Relaxed structures: In0.75Ga0.25As/GaAs0.3125Sb0.6875 on InP(001)

Each layer is strained to the substrate's lattice, and an alloy is one quasirandom cell.

A superlattice of the two layers (As33Ga29In19Sb15), relaxed in r2SCAN:
96
Lattice="8.3226 0 0 0 8.3226 0 0 0 36.3443" pbc="T T T"
In 0.03 4.177 0.651
Ga 4.137 4.256 0.686
In 4.157 8.228 0.745
In 0.008 8.312 0.701
As 6.144 4.194 2.115
As 2.185 4.206 2.178
As 2.082 8.294 2.293
As 6.246 8.305 2.268
In 6.174 2.124 3.745
In 2.151 2.114 3.767
In 6.203 6.209 3.802
In 2.129 6.221 3.867
As 8.317 2.103 5.229
As 8.3 6.23 5.332
As 4.171 2.091 5.445
As 4.198 6.241 5.502
Ga 4.183 0.028 6.847
In 8.294 0.041 6.837
Ga 4.183 4.142 6.846
In 8.297 4.129 6.847
As 2.18 4.157 8.244
As 2.185 0.006 8.267
As 6.139 4.066 8.337
As 6.129 0.103 8.36
In 2.135 2.099 9.833
Ga 6.173 2.102 9.821
In 2.149 6.224 9.826
In 6.182 6.23 9.822
As 8.214 2.089 11.206
As 0.001 6.24 11.303
As 4.259 2.176 11.381
As 4.17 6.142 11.481
In 8.298 0.029 12.826
In 8.29 4.137 12.847
In 4.181 0.026 12.885
Ga 4.196 4.133 12.894
As 2.17 4.126 14.3
As 2.064 0.027 14.39
As 6.255 0.007 14.441
As 6.154 4.148 14.394
In 2.11 6.217 15.892
In 2.092 2.1 15.961
In 6.23 2.075 16.012
In 6.216 6.241 15.982
As 0.033 6.245 17.489
As 0.021 2.073 17.565
As 4.138 2.056 17.592
As 4.129 6.258 17.57
Ga 0.011 4.192 18.842
Ga 4.151 4.16 18.896
Ga 0.081 8.287 18.919
Ga 4.074 8.316 18.99
Sb 2.057 4.17 20.43
Sb 6.267 4.184 20.423
As 2.05 8.291 20.425
Sb 6.266 8.3 20.463
Ga 1.991 1.978 21.858
Ga 2.07 6.318 21.94
Ga 6.357 2.101 21.972
Ga 6.248 6.221 22.053
As 0.047 2.08 23.38
Sb 4.138 2.079 23.366
As 0.033 6.24 23.383
As 4.126 6.234 23.375
Ga 0.01 8.319 24.733
Ga 0.096 4.167 24.797
Ga 4.159 8.223 24.799
Ga 4.058 4.249 24.861
As 2.064 4.183 26.309
Sb 6.253 4.179 26.336
Sb 2.07 8.311 26.324
Sb 6.259 8.305 26.318
Ga 2.08 2.186 27.77
Ga 2.067 6.147 27.796
Ga 6.239 2.062 27.886
Ga 6.256 6.262 27.918
Sb 0.037 2.07 29.417
Sb 4.12 2.079 29.413
Sb 4.122 6.241 29.421
Sb 0.042 6.256 29.423
Ga 8.318 4.174 30.942
Ga 4.037 0.001 31.031
Ga 4.165 4.155 30.978
Ga 0.12 8.311 31.041
Sb 2.061 4.166 32.503
Sb 6.262 4.174 32.519
As 2.081 8.302 32.549
Sb 6.236 8.308 32.501
Ga 2.012 2 33.971
Ga 2.089 6.3 34.04
Ga 6.337 2.078 34.051
Ga 6.223 6.241 34.117
As 0.034 2.057 35.431
As 0.014 6.268 35.413
Sb 4.15 2.142 35.49
As 4.138 6.175 35.481
